Relaxed structures: amorphous Ti41Al30Ta29 oxide

A learned potential made each cell by melting and quenching, and DFT then relaxed it at 0 K.

A cell of the glass, with its volume free (Al10O68Ta10Ti14), relaxed in r2SCAN+rVV10:
102
Lattice="10.7328 0 0 0 10.7328 0 0 0 10.7328" pbc="T T T"
O 7.222 4.179 0.044
O 0.086 1.072 0.173
Ta 1.314 5.261 0.276
O 8.557 6.81 0.334
Ti 0.184 10.081 0.293
Ti 3.413 9.995 0.409
O 3.354 1.32 0.45
O 10.452 3.931 0.722
O 4.68 8.687 0.659
O 6.095 1.614 0.818
Ta 7.123 5.749 1.08
Ta 8.389 8.519 1.15
O 0.715 6.518 1.493
O 8.534 2.115 1.609
O 2.474 4.24 1.563
Al 4.566 1.522 1.734
O 6.637 7.53 1.835
O 10.02 9.56 1.85
Al 7.281 0.992 2.009
O 5.494 5.074 1.967
O 7.219 9.99 1.96
O 2.342 8.986 2.081
Al 5.649 9.036 2.235
O 4.322 10.559 2.283
Ta 9.683 3.41 2.389
O 8.487 5.156 2.383
Al 1.782 7.373 2.65
Ta 3.859 4.705 2.741
O 0.298 2.215 2.936
O 8.882 7.799 2.948
O 4.212 2.673 2.978
O 3.173 6.413 3.037
Al 9.728 6.304 3.434
O 6.544 1.433 3.515
O 10.718 4.751 3.544
Al 10.199 8.941 3.58
Ti 2.692 10.094 3.613
O 0.793 10.219 3.694
O 0.454 7.472 3.783
O 5.634 9.049 4.032
O 9.164 0.735 4.238
Ti 0.179 1.077 4.394
O 2.642 1.098 4.439
O 8.853 3.242 4.365
O 3.954 4.353 4.675
O 2.807 8.965 4.901
Ta 7.62 1.75 5.021
Ti 3.94 2.3 4.978
O 9.171 5.884 5.112
O 9.576 9.013 5.251
O 6.263 3.112 5.545
Ta 10.287 4.242 5.452
O 0.436 2.532 5.701
O 1.243 5.294 5.728
Ta 6.29 9.144 5.772
O 7.21 0.052 5.864
O 3.603 6.778 5.919
O 7.114 7.518 5.864
O 0.443 0.159 6.219
O 4.687 1.229 6.231
O 2.759 2.985 6.322
Ta 3.018 4.998 6.306
Al 8.341 6.511 6.536
Ti 3.078 8.302 6.683
Ti 10.405 9.128 6.747
O 4.644 9.4 6.677
O 8.435 2.281 6.807
Ti 1.546 1.44 7.077
Ti 6.371 3.883 7.209
O 1.27 8.002 7.163
O 10.165 4.736 7.288
O 7.513 5.187 7.336
O 2.513 10.43 7.296
O 9.621 7.375 7.437
O 4.746 4.82 7.467
Ti 4.11 0.321 7.769
Ti 0.442 6.228 7.802
O 9.287 10.16 7.843
O 2.389 5.505 8.071
O 6.693 8.985 8.053
Ti 9.125 1.352 8.156
O 0.293 1.74 8.368
O 4.112 7.589 8.443
O 3.088 1.723 8.456
O 6.268 2.729 8.65
Al 8.038 9.652 9.067
Ta 4.196 5.693 9.278
O 7.788 0.681 9.352
O 4.488 10.163 9.438
O 9.044 2.738 9.486
O 0.299 6.046 9.542
Ti 5.491 8.473 9.469
O 1.545 3.46 9.93
Al 3.082 2.611 9.973
O 4.211 3.948 9.999
Ti 7.218 2.469 10.138
Al 10.722 2.643 10.093
O 5.766 6.463 10.07
O 9.464 9.268 10.225
O 1.835 9.636 10.341
O 7.078 8.926 10.405
O 2.888 6.229 10.553

A cell of the glass, with its volume free (Al10O68Ta10Ti14), relaxed in r2SCAN+rVV10:
102
Lattice="10.7019 0 0 0 10.7019 0 0 0 10.7019" pbc="T T T"
Ti 2.976 2.577 0.023
Ta 9.192 4.797 0.033
O 8.479 8.809 0.124
O 1.2 2.236 0.199
Al 10.181 8.371 0.161
O 4.869 1.986 0.458
O 2.755 0.364 0.671
O 0.303 4.511 0.746
O 7.712 3.934 1.054
O 2.071 6.395 1.235
O 6.632 7.48 1.157
Ti 8.224 2.178 1.276
Ti 3.545 5.33 1.332
O 6.065 10.111 1.545
O 5.364 4.572 1.552
Ti 6.93 5.657 1.658
O 9.055 5.841 1.731
Ti 7.507 9.061 1.725
O 2.972 3.44 1.795
O 10.52 8.011 1.83
Al 0.919 3.166 1.907
Ti 0.422 6.114 1.857
Al 4.969 2.795 2.151
O 9.811 2.484 2.321
O 8.803 0.012 2.352
O 6.736 2.13 2.452
O 2.909 8.945 2.522
Ta 2.766 0.193 2.607
O 4.223 1.221 2.825
O 1.271 1.495 2.816
O 0.739 4.637 3.06
O 3.62 5.605 3.248
O 8.278 8.21 3.223
Ta 10.128 0.844 3.381
O 6.929 5.828 3.441
Ti 10.272 8.41 3.629
O 0.518 9.941 3.62
O 0.832 7.044 3.833
O 5.109 3.35 3.992
Al 6.495 2.247 4.241
Ti 2.785 8.41 4.249
Ti 8.08 6.785 4.485
O 2.441 3.252 4.593
O 2.95 10.244 4.593
O 7.942 3.1 4.728
Al 0.619 5.361 4.673
Ta 3.745 4.536 4.776
O 4.402 7.789 4.831
O 9.443 5.561 4.927
O 6.423 0.659 4.952
O 9.626 0.987 5.129
O 9.487 8.1 5.296
O 0.213 3.856 5.636
O 2.153 5.73 5.638
O 7.118 7.211 5.897
Ta 8.969 3.859 6.018
O 5.141 5.372 6.024
O 2.027 8.536 6.064
O 1.242 1.06 6.368
Ti 1.652 2.898 6.411
Ta 5.329 7.487 6.449
Ti 2.478 10.407 6.585
O 4.039 0.783 6.73
O 6.024 2.56 6.705
Ta 6.244 0.419 6.782
O 3.447 3.495 6.772
O 5.624 9.301 6.861
O 7.761 4.831 7.034
Al 2.004 6.951 6.961
Al 9.66 8.106 7.05
Ti 9.866 0.586 7.087
Al 6.116 4.311 7.085
O 10.416 9.649 7.241
O 8.02 0.197 7.27
O 9.344 2.556 7.366
O 0.209 6.902 7.373
O 3.715 7.16 7.517
Ti 4.34 2.316 7.855
O 1.17 3.295 8.052
O 8.387 7.949 8.28
O 5.866 6.781 8.384
O 2.317 10.101 8.376
O 5.15 4.203 8.566
O 2.113 5.96 8.615
O 5.676 1.015 8.683
O 0.005 1.035 8.808
Al 10.356 2.814 8.897
O 9.949 4.654 8.891
Al 0.399 5.955 8.857
Ta 4.047 5.779 9.039
O 3.103 1.788 9.065
Ta 7.111 7.703 9.603
O 6.022 9.287 9.744
Ti 1.477 0.244 9.778
O 3.246 4.377 10.245
O 7.642 5.92 10.211
O 10.426 6.734 10.277
O 9.279 2.841 10.377
O 0.547 9.625 10.425
Ta 5.853 0.382 10.539
O 7.568 0.962 10.695
O 4.376 6.549 10.659

A cell of the glass, with its volume free (Al10O68Ta10Ti14), relaxed in r2SCAN+rVV10:
102
Lattice="10.7527 0 0 0 10.7527 0 0 0 10.7527" pbc="T T T"
O 0.637 0.028 0.204
Ti 9.293 4.12 0.172
O 0.699 8.163 0.216
O 4.701 5.564 0.475
O 7.127 6.602 0.603
O 8.853 8.643 0.605
O 10.692 3.302 0.775
Ti 4.835 9.814 0.882
Ta 6.194 4.504 0.963
O 2.861 9.372 1.039
O 2.293 2.377 1.312
Ta 10.339 9.323 1.348
Ti 2.304 0.448 1.379
O 5.305 2.998 1.477
O 8.074 3.772 1.539
Ti 3.358 6.13 1.534
O 1.309 6.054 1.674
O 6.185 9.051 1.752
O 9.37 0.18 1.879
O 4.166 0.483 1.934
Ti 6.504 7.321 2.316
O 3.312 4.758 2.588
Al 5.163 1.763 2.71
O 4.465 7.211 2.695
O 1.404 0.043 2.817
O 6.528 5.294 2.753
O 9.567 5.463 2.787
O 6.762 1.135 2.911
Al 2.579 3.219 2.875
O 10.536 8.264 2.877
Ti 0.242 6.46 3.155
Ta 8.483 0.619 3.438
Ta 8.15 4.39 3.576
O 1.066 3.376 3.696
O 7.515 7.5 3.697
O 3.8 2.274 3.756
O 9.091 2.638 3.823
O 2.369 8.539 4.032
Al 3.848 7.717 4.283
O 8.035 9.831 4.271
O 6.659 3.307 4.405
O 10.167 0.548 4.574
O 0.986 5.981 4.672
Ti 1.802 10.122 4.676
Ta 0.075 2.286 4.849
O 1.771 1.389 5.249
O 8.609 5.085 5.189
O 5.142 8.387 5.278
Al 7.808 8.354 5.294
O 3.545 10.449 5.417
O 5.536 0.985 5.532
O 3.595 6.394 5.512
Ti 3.592 1.592 5.631
Ti 6.288 2.654 5.975
O 4.554 3.261 6.099
Al 1.953 5.893 6.102
O 0.908 9.651 6.118
Al 5.286 10.019 6.085
O 7.009 6.744 6.171
O 9.373 8.064 6.167
O 10.458 2.874 6.561
O 7.081 9.571 6.551
Ta 5.192 6.673 6.698
Al 8.207 5.514 6.899
O 7.708 1.436 7.02
O 7.308 3.902 7.136
O 2.023 4.402 7.108
O 1.353 7.101 7.193
Ta 0.055 8.415 7.318
O 9.937 5.352 7.418
O 3.26 1.741 7.528
O 4.743 5.184 7.732
O 4.958 10.395 7.821
Ti 3.632 3.682 7.865
Ti 0.095 4.02 7.987
O 4.983 7.896 7.964
O 9.956 10.366 8.048
Ta 8.102 10.515 7.964
O 7.722 6.195 8.546
O 5.508 2.375 8.567
Ta 7.418 2.703 8.706
O 1.605 9.31 8.728
Al 4.37 0.988 8.864
O 9.869 7.852 8.919
O 0.829 2.187 9.048
Al 5.507 9.214 9.039
O 9.268 3.398 9.125
O 7.308 9.001 9.135
Ti 1.156 0.326 9.241
O 7.838 0.96 9.435
O 3.205 3.51 9.619
O 0.881 4.779 9.681
O 2.839 0.645 9.884
Ta 8.294 7.305 9.888
O 7.046 3.99 10.081
O 5.371 0.03 10.186
Ti 2.522 8.453 10.178
O 4.449 8.481 10.275
Ti 1.563 3.162 10.417
O 2.524 6.674 10.38
O 9.66 5.983 10.733
Al 0.716 6.326 10.714

A cell of the glass, with its volume free (Al11O67Ta9Ti14), relaxed in r2SCAN+rVV10:
101
Lattice="10.4686 0 0 0 10.4686 0 0 0 10.4686" pbc="T T T"
O 8.781 3.08 0.022
O 5.583 5.131 0.036
O 1.263 7.09 0.136
Ti 9.692 0.045 0.332
O 6.514 1.576 0.344
Ti 2.08 2.243 0.255
O 0.246 4.991 0.312
Ta 8.19 7.668 0.303
Al 2.034 8.635 0.257
O 7.8 9.544 0.518
Al 6.243 10.336 0.482
O 3.121 0.577 0.622
O 3.664 3.472 0.74
O 0.602 9.549 0.744
Al 9.095 4.68 0.804
O 6.466 7.34 1.262
O 3.418 8.119 1.27
Ti 7.597 2.392 1.46
O 9.427 7.109 1.531
Al 0.592 6.278 1.732
O 8.788 0.969 1.768
O 1.449 2.864 1.802
O 7.603 4.419 1.826
Ti 6.162 5.692 1.785
O 2.278 5.522 1.902
O 5.461 10.01 2.043
Ti 3.201 4.009 2.41
Ti 3.704 0.343 2.504
O 10.01 4.908 2.631
O 4.576 5.388 2.621
Ti 3.234 7.068 2.653
O 6.3 2.452 2.81
O 1.415 7.476 2.97
O 3.771 2.136 3.111
Al 0.342 3.336 3.137
O 2.415 9.881 3.116
O 8.92 2.873 3.227
O 10.212 10.112 3.322
O 7.796 8.821 3.445
O 7.345 6.142 3.562
Al 8.326 4.584 3.699
Ti 9.134 1.012 3.828
O 4.575 8.001 3.789
Ti 6.14 9.4 3.797
O 1.888 3.99 3.866
Ti 0.933 9.046 4.076
O 0.324 1.946 4.225
O 4.705 0.21 4.34
Ta 5.421 2.007 4.363
O 7.137 0.657 4.549
O 9.997 8 4.665
Ta 8.216 7.415 4.79
O 3.302 5.984 4.852
O 7.211 3.798 4.972
O 4.593 3.662 5.074
O 9.1 5.542 5.136
O 6.408 8.172 5.359
Ta 2.565 4.376 5.599
Ta 4.479 7.382 5.649
O 1.446 10.236 5.569
O 9.284 0.765 5.757
Al 0.636 1.337 5.823
O 2.23 2.387 5.892
O 2.551 7.989 5.892
O 0.884 4.88 6.197
O 5.951 1.97 6.346
Al 7.561 0.947 6.436
O 5.357 5.864 6.398
Ta 6.1 4.036 6.454
O 8.73 7.481 6.791
Ta 9.668 5.639 7.006
O 4.566 8.601 7.166
Ta 2.11 9.274 7.205
O 3.413 3.976 7.375
O 7.65 5.097 7.375
O 7.394 9.83 7.368
O 3.026 0.497 7.582
O 0.558 1.87 7.564
O 8.114 2.213 7.614
O 0.334 9.241 7.574
Ti 2.459 2.375 7.751
Al 9.061 9.125 7.858
O 0.54 6.546 8.045
Al 6.002 8.954 8.126
O 9.859 4.2 8.263
O 5.712 4.031 8.413
Ta 9.535 2.346 8.776
O 6.571 7.462 8.93
O 9.175 0.33 9.02
Ti 6.691 5.63 8.993
O 3.726 2.055 9.192
O 2.657 9.183 9.178
Al 3.718 0.229 9.32
O 1.866 3.541 9.298
O 3.205 5.702 9.329
O 9.202 8.203 9.338
Ti 1.318 5.654 9.439
Ti 4.062 4.143 9.451
O 5.346 9.971 9.456
O 8.16 5.72 10.092
O 0.43 1.536 10.233

A cell of the glass, with its volume free (Al10O68Ta10Ti14), relaxed in r2SCAN+rVV10:
102
Lattice="10.5816 0 0 0 10.5816 0 0 0 10.5816" pbc="T T T"
Al 0.582 7.861 0.067
O 6.214 2.23 0.209
O 1.471 2.155 0.401
Al 0.511 0.576 0.594
O 6.72 4.928 0.645
O 7.566 7.32 0.914
Ta 6.221 8.638 0.91
O 1.847 4.893 1.132
O 4.065 3.544 1.185
O 4.655 0.723 1.295
O 2.033 10.533 1.411
O 7.092 10.19 1.611
O 9.021 5.487 1.684
O 4.416 8.804 1.743
O 0.555 7.258 1.804
Ti 6.707 1.375 1.903
O 10.319 0.619 2.181
O 8.208 2.155 2.287
O 10.421 3.374 2.331
Ta 0.229 5.144 2.285
O 4.997 5.949 2.423
Ta 3.464 4.765 2.521
Ta 7.158 6.034 2.539
Ta 3.429 10.435 2.507
O 6.292 7.839 2.919
Ti 9.805 1.871 3.211
O 2.763 6.478 3.204
O 6.762 4.285 3.338
Ti 4.294 7.648 3.311
O 2.584 8.862 3.392
O 1.912 4.018 3.499
O 5.947 1.613 3.585
Ta 1.06 7.762 3.69
O 3.245 1.16 3.932
O 4.262 3.759 3.93
O 0.112 5.94 3.994
O 10.381 9.026 4.005
O 8.154 6.296 4.064
O 4.737 9.608 4.214
Ti 6.019 3.177 4.494
O 8.889 0.952 4.648
O 0.881 1.899 4.802
Ta 2.602 2.886 4.928
O 7.768 9.16 4.925
O 4.874 7.088 5.045
O 9.067 3.651 5.112
Al 9.355 9.853 5.125
Ti 6.137 8.745 5.303
Al 4.211 0.366 5.423
Ti 9.213 5.401 5.474
O 1.639 7.538 5.529
O 4.398 2.131 5.899
O 2.879 4.741 5.89
O 6.964 2.427 6.103
O 5.582 4.404 6.141
Al 4.338 5.707 6.065
Ti 8.726 2.003 6.171
O 2.661 0.086 6.349
O 5.626 10.237 6.356
O 9.599 7.54 6.518
O 10.251 10.507 6.506
Al 0.967 1.242 6.595
O 0.162 5.288 6.657
O 7.864 5.678 6.667
O 1.979 2.764 6.779
Ti 0.84 7.146 7.061
O 6.737 8.272 7.131
Al 5.56 2.699 7.19
Al 1.646 4.491 7.267
O 10.055 2.453 7.361
O 8.158 0.673 7.61
Al 6.434 5.298 7.645
O 4.892 6.195 7.665
Ti 8.263 7.484 7.78
O 3.54 8.364 7.839
O 2.128 6.095 7.982
Ti 2.437 9.78 7.974
Ti 6.798 10.148 7.952
O 0.832 8.727 8.084
O 5.665 1.203 8.21
O 1.149 0.648 8.324
O 6.089 3.803 8.551
Ti 10.048 10.339 8.626
O 8.533 9.07 8.678
O 1.167 3.82 8.95
O 7.399 6.235 8.941
Al 10.171 2.846 9.09
Ta 3.696 6.948 9.185
O 3.852 2.524 9.44
O 3.354 10.4 9.498
O 9.135 4.088 9.738
O 9.955 6.785 9.85
O 6.148 9.942 9.796
Ta 4.799 0.868 9.916
O 9.878 1.254 9.867
O 3.882 5.072 9.858
O 5.159 7.604 10.188
Ta 2.469 3.529 10.336
Ti 8.572 5.669 10.303
O 2.271 7.539 10.252
Ti 5.542 3.934 10.37
O 0.124 9.568 10.371

A cell of the glass, with its volume free (Al10O66Ta10Ti13), relaxed in r2SCAN+rVV10:
99
Lattice="10.5918 0 0 0 10.5918 0 0 0 10.5918" pbc="T T T"
Ta 1.058 8.712 0.256
O 5.062 5.178 0.481
O 7.841 9.014 0.542
O 1.091 6.646 0.776
O 2.021 10.192 0.906
O 10.578 1.775 1.012
O 10.312 4.356 0.973
O 5.018 1.057 1.122
O 2.493 3.483 1.142
Ti 6.062 9.763 1.078
O 8.934 6.51 1.397
O 4.873 8.536 1.421
Al 0.907 3.147 1.633
O 7.482 4.396 1.565
Al 3.755 4.505 1.575
O 0.133 8.469 2.025
Ti 8.549 8.158 2.055
Al 9.29 5.006 2.275
O 6.885 0.462 2.5
O 3.193 5.947 2.5
Al 2.567 10.09 2.53
O 4.915 3.447 2.552
Ti 1.391 6.808 2.593
Al 4.285 7.424 2.729
O 2.68 8.32 2.722
Ti 5.347 1.425 2.904
O 6.94 8.417 2.862
O 5.749 6.218 2.971
O 9.023 9.703 3.095
Ta 6.466 4.432 3.18
O 0.144 5.549 3.285
O 1.147 0.072 3.406
O 3.907 0.27 3.397
O 0.897 2.804 3.4
O 8.48 4.233 3.697
Al 0.071 9.303 3.733
O 9.053 1.688 3.953
O 8.541 6.879 4.035
Ti 7.944 0.198 4.174
O 6.509 2.71 4.25
O 0.636 7.724 4.275
O 4.894 8.164 4.355
Ta 0.429 1.486 4.606
Ta 6.782 7.381 4.577
O 5.932 0.426 4.726
O 6.561 5.302 4.971
Ta 10.242 6.29 5.219
O 10.03 10.209 5.208
Ti 8.494 3.188 5.285
Ta 4.186 9.807 5.302
O 7.583 9.059 5.39
O 2.503 9.398 5.362
O 1.751 1.404 5.922
O 1.23 5.561 5.864
O 7.861 1.244 6.015
O 10.1 2.546 6.047
O 4.782 3.409 6.134
Ta 5.883 1.844 6.156
O 9.335 4.751 6.193
O 4.166 0.952 6.381
Al 9.11 9.203 6.363
O 9.726 7.583 6.457
O 6.362 6.947 6.556
O 7.163 3.447 6.751
Ta 5.757 4.975 6.75
O 3.967 5.6 6.804
O 4.775 9.079 7.017
O 1.709 3.52 7.424
Al 10.418 3.763 7.446
O 2.077 7.407 7.532
Ta 2.204 5.467 7.594
Ta 2.51 1.569 7.715
O 9.232 10.303 7.718
Al 6.026 8.141 7.825
O 6.338 1.229 7.974
Ti 8.264 1.303 7.996
O 2.548 10.292 8.088
O 7.612 8.522 8.346
Ti 3.184 8.592 8.266
O 9.464 2.622 8.543
O 0.257 5.205 8.59
O 5.876 5.084 8.68
O 3.992 2.06 8.882
O 4.844 7.545 8.962
O 1.223 1.648 9.074
O 2.964 5.363 9.305
Ti 8.797 9.246 9.463
Al 4.544 5.957 9.582
O 8.379 0.633 9.744
O 8.395 5.202 9.749
Ti 5.393 1.373 9.775
O 9.985 7.735 9.817
O 2.601 8.195 9.935
O 5.716 10.151 9.896
Ti 10.286 1.327 9.977
O 10.56 10.036 9.952
O 6.612 2.746 10.108
Ti 10.083 5.817 10.2
Ti 6.855 4.472 10.346
